Relaxed structures: P42/nmc ZrO2(100) on R-3c TeO3(11-20)

2 cells of ZrO2(100) on 1 of TeO3(11-20), with [001] along [1-10-1]; the film is strained by +3.3% and −4.8% in the plane and +1.0% along its normal. The learned potential PET-MAD placed the film on the substrate, for up to three pairs of terminations. DFT then relaxed up to 6 Å on each side of the interface, with the rest of the substrate held and the rest of the film rigid, and the same atoms of each slab alone.

The interface (92 O, 16 Te and 22 Zr atoms), relaxed in r2SCAN+rVV10:
130
Lattice="5.1811 0 0 0.579 7.096 0 0 0 53.76" pbc="T T F"
O 3.327 4.416 6.833
O 1.818 4.467 7.164
O 2.726 1.899 7.786
Te 3.163 7.064 8.49
Te 2.901 3.609 8.571
O 0.891 0.454 9.248
O 4.621 3.082 9.267
O 3.08 5.298 9.425
O 3.573 0.554 10.028
O 1.904 2.973 10.087
O 0.465 5.318 10.206
Te 0.582 7.089 10.938
Te 0.29 3.552 10.95
O 5.314 1.767 11.643
O 3.825 4.05 11.794
O 2.226 6.601 11.791
O 1.243 4.079 12.53
O 4.799 6.564 12.511
O 2.733 1.775 12.681
Te 2.591 0 13.409
Te 2.88 3.548 13.409
O 3.025 5.322 14.095
O 0.972 0.499 14.286
O 4.499 3.049 14.286
O 3.562 0.499 14.973
O 1.908 3.049 14.973
O 0.434 5.322 15.164
Te 0 0 15.85
Te 0.29 3.548 15.85
O 0.145 1.774 16.537
O 3.852 4.047 16.728
O 2.198 6.597 16.728
O 1.261 4.047 17.414
O 4.788 6.597 17.414
O 2.735 1.774 17.605
Te 2.591 0 18.292
Te 2.88 3.548 18.292
O 3.025 5.322 18.978
O 0.972 0.499 19.169
O 4.499 3.049 19.169
O 3.562 0.499 19.856
O 1.908 3.049 19.856
O 0.434 5.322 20.047
Te 0 0 20.733
Te 0.29 3.548 20.733
O 5.314 1.782 21.429
O 3.851 4.081 21.584
O 2.189 6.601 21.619
O 1.26 4.038 22.323
O 4.755 6.604 22.299
O 2.725 1.788 22.491
Te 2.924 3.556 23.146
Te 2.549 0.01 23.218
O 2.975 5.306 23.88
O 0.916 0.491 24.084
O 4.542 3.054 24.052
O 3.525 0.507 24.755
O 2.086 3.046 24.819
O 5.474 5.293 24.928
Te 0.451 3.532 25.569
Te 5.686 7.079 25.731
O 5.173 1.864 26.285
O 2.098 6.701 26.563
O 1.077 4.024 27.226
O 4.693 6.623 27.215
O 3.524 1.766 28.442
Zr 2.981 7.044 28.373
O 1.076 1.478 28.802
O 3.315 5.032 28.844
Zr 2.256 3.253 28.859
Zr 4.741 1.446 30.151
O 0.851 3.531 30.334
O 1.098 6.58 30.37
O 3.782 7.07 30.4
O 3.459 3.151 30.624
Zr 4.578 5.116 30.605
O 0.152 1.535 32.151
O 3.14 5.103 32.179
Zr 2.13 6.936 32.241
Zr 1.926 3.342 32.278
O 0.513 5.065 32.352
O 2.662 1.499 32.497
Zr 4.308 1.437 34.079
O 0.865 3.286 34.079
O 3.426 3.296 34.078
Zr 4.597 4.985 34.079
O 1.154 6.834 34.079
O 3.716 6.844 34.078
O 0.147 1.532 35.895
O 2.766 1.518 35.894
Zr 1.881 3.377 35.896
O 0.436 5.08 35.895
O 3.055 5.066 35.894
Zr 2.171 6.925 35.896
Zr 4.308 1.437 37.711
O 0.865 3.286 37.711
O 3.426 3.296 37.711
Zr 4.597 4.985 37.711
O 1.154 6.834 37.711
O 3.716 6.844 37.711
O 0.147 1.532 39.528
O 2.766 1.518 39.527
Zr 1.881 3.377 39.529
O 0.436 5.08 39.528
O 3.055 5.066 39.527
Zr 2.171 6.925 39.529
Zr 4.308 1.437 41.344
O 0.865 3.286 41.344
O 3.426 3.296 41.343
Zr 4.597 4.985 41.344
O 1.154 6.834 41.344
O 3.716 6.844 41.343
O 2.746 1.545 43.055
Zr 1.943 3.421 43.054
O 3.035 5.093 43.055
Zr 2.233 6.97 43.054
O 0.122 1.456 43.206
O 0.411 5.004 43.206
O 1.07 3.232 44.98
O 3.672 3.315 45.023
O 1.36 6.78 44.98
O 3.962 6.863 45.023
Zr 4.707 1.488 45.264
Zr 4.996 5.035 45.264
Zr 2.312 3.315 46.563
Zr 2.602 6.863 46.563
O 0.816 1.512 46.847
O 1.105 5.06 46.847
O 3.288 1.487 46.898
O 3.577 5.035 46.898

The strained slab of P42/nmc ZrO2(100) alone (44 O and 22 Zr atoms), relaxed in r2SCAN+rVV10:
66
Lattice="5.1811 0 0 0.579 7.096 0 0 0 32" pbc="T T F"
O 3.295 1.476 6.829
O 3.584 5.024 6.829
O 0.813 1.494 6.874
O 1.102 5.042 6.874
Zr 2.308 3.305 7.15
Zr 2.598 6.853 7.15
Zr 4.701 1.476 8.457
Zr 4.991 5.024 8.457
O 1.055 3.219 8.727
O 3.657 3.304 8.702
O 1.345 6.767 8.727
O 3.946 6.851 8.702
O 0.144 1.455 10.507
O 0.434 5.003 10.507
O 2.764 1.526 10.645
Zr 1.954 3.398 10.648
O 3.053 5.074 10.645
Zr 2.244 6.946 10.648
Zr 4.317 1.424 12.365
O 0.874 3.272 12.365
O 3.436 3.283 12.365
Zr 4.607 4.972 12.365
O 1.164 6.82 12.365
O 3.725 6.831 12.365
O 0.156 1.519 14.182
O 2.776 1.505 14.181
Zr 1.891 3.363 14.182
O 0.446 5.067 14.182
O 3.065 5.053 14.181
Zr 2.18 6.911 14.182
Zr 4.317 1.424 15.998
O 0.874 3.272 15.998
O 3.436 3.283 15.997
Zr 4.607 4.972 15.998
O 1.164 6.82 15.998
O 3.725 6.831 15.997
O 0.156 1.519 17.814
O 2.776 1.505 17.813
Zr 1.891 3.363 17.815
O 0.446 5.067 17.814
O 3.065 5.053 17.813
Zr 2.18 6.911 17.815
Zr 4.317 1.424 19.63
O 0.874 3.272 19.63
O 3.436 3.283 19.63
Zr 4.607 4.972 19.63
O 1.164 6.82 19.63
O 3.725 6.831 19.63
O 2.755 1.532 21.342
Zr 1.953 3.408 21.34
O 3.045 5.08 21.342
Zr 2.243 6.956 21.34
O 0.132 1.443 21.492
O 0.421 4.991 21.492
O 1.08 3.219 23.267
O 3.682 3.301 23.31
O 1.37 6.766 23.267
O 3.972 6.849 23.31
Zr 4.716 1.474 23.551
Zr 5.006 5.022 23.551
Zr 2.322 3.302 24.849
Zr 2.611 6.85 24.849
O 0.825 1.499 25.133
O 1.115 5.047 25.133
O 3.297 1.473 25.185
O 3.587 5.021 25.185

The interface (92 O, 16 Te and 22 Zr atoms), relaxed in r2SCAN+rVV10:
130
Lattice="5.1811 0 0 0.579 7.096 0 0 0 53.76" pbc="T T F"
O 2.019 4.257 7.041
O 4.05 6.38 7.054
O 2.733 1.771 7.777
Te 2.809 3.589 8.499
Te 3.241 7.051 8.5
O 0.915 0.445 9.204
O 4.555 3.103 9.203
O 3.019 5.32 9.387
O 3.601 0.578 10.041
O 1.87 2.97 10.042
O 5.611 5.321 10.162
Te 5.442 3.556 10.898
Te 0.605 7.085 10.896
O 5.324 1.774 11.599
O 3.806 4.053 11.75
O 2.241 6.593 11.751
O 1.24 4.075 12.475
O 4.812 6.572 12.478
O 2.736 1.774 12.642
Te 2.591 0 13.367
Te 2.88 3.548 13.367
O 3.025 5.322 14.054
O 0.972 0.499 14.245
O 4.499 3.049 14.245
O 3.562 0.499 14.931
O 1.908 3.049 14.931
O 0.434 5.322 15.122
Te 0 0 15.809
Te 0.29 3.548 15.809
O 0.145 1.774 16.495
O 3.852 4.047 16.686
O 2.198 6.597 16.686
O 1.261 4.047 17.373
O 4.788 6.597 17.373
O 2.735 1.774 17.564
Te 2.591 0 18.25
Te 2.88 3.548 18.25
O 3.025 5.322 18.937
O 0.972 0.499 19.128
O 4.499 3.049 19.128
O 3.562 0.499 19.814
O 1.908 3.049 19.814
O 0.434 5.322 20.005
Te 0 0 20.692
Te 0.29 3.548 20.692
O 5.319 1.783 21.388
O 3.826 4.052 21.547
O 2.207 6.602 21.596
O 1.214 4.075 22.29
O 4.796 6.59 22.25
O 2.708 1.786 22.461
Te 2.841 3.56 23.111
Te 2.629 0.001 23.19
O 4.476 3.017 23.937
O 3.114 5.286 23.852
O 0.999 0.477 24.028
O 3.674 0.444 24.71
O 1.944 3.057 24.798
O 0.637 5.283 24.956
Te 5.372 3.534 25.473
Te 0.722 7.083 25.707
O 5.238 1.843 26.232
O 2.352 6.915 26.529
O 4.211 4.084 26.787
O 4.95 6.632 27.227
Zr 2.788 0.203 28.341
O 1.801 2.078 28.258
Zr 3.199 3.539 28.587
O 4.237 1.791 28.735
O 2.391 5.417 28.665
Zr 0.559 2.006 30.028
O 4.605 3.937 30.084
O 4.707 6.81 30.118
O 1.619 0.277 30.264
O 1.978 3.529 30.383
Zr 1.112 5.508 30.36
O 4.946 1.907 31.941
Zr 3.23 0.041 32.014
O 2.566 5.464 31.979
Zr 3.512 3.576 32.079
O 5.199 5.382 32.144
O 2.428 1.874 32.256
O 1.695 0.105 33.865
O 4.257 0.116 33.865
Zr 0.814 1.964 33.865
O 1.985 3.653 33.865
O 4.546 3.664 33.865
Zr 1.103 5.512 33.865
Zr 3.24 0.025 35.682
O 2.355 1.883 35.68
O 4.975 1.869 35.682
Zr 3.53 3.573 35.682
O 2.645 5.431 35.68
O 5.264 5.417 35.682
O 1.695 0.105 37.497
O 4.257 0.116 37.498
Zr 0.814 1.964 37.498
O 1.985 3.653 37.497
O 4.546 3.664 37.498
Zr 1.103 5.512 37.498
Zr 3.24 0.025 39.315
O 2.355 1.883 39.313
O 4.975 1.869 39.314
Zr 3.53 3.573 39.315
O 2.645 5.431 39.313
O 5.264 5.417 39.314
O 1.695 0.105 41.13
O 4.257 0.116 41.13
Zr 0.814 1.964 41.13
O 1.985 3.653 41.13
O 4.546 3.664 41.13
Zr 1.103 5.512 41.13
O 2.376 1.856 42.842
Zr 3.468 3.528 42.84
O 2.665 5.404 42.842
Zr 3.757 7.076 42.84
O 4.999 1.945 42.992
O 5.289 5.493 42.992
O 1.449 0.087 44.809
O 4.051 0.17 44.767
O 1.738 3.635 44.809
O 4.341 3.718 44.767
Zr 0.415 1.914 45.05
Zr 0.704 5.462 45.05
Zr 2.809 0.086 46.349
Zr 3.099 3.634 46.349
O 4.306 1.889 46.633
O 4.595 5.438 46.633
O 1.834 1.915 46.685
O 2.123 5.463 46.685
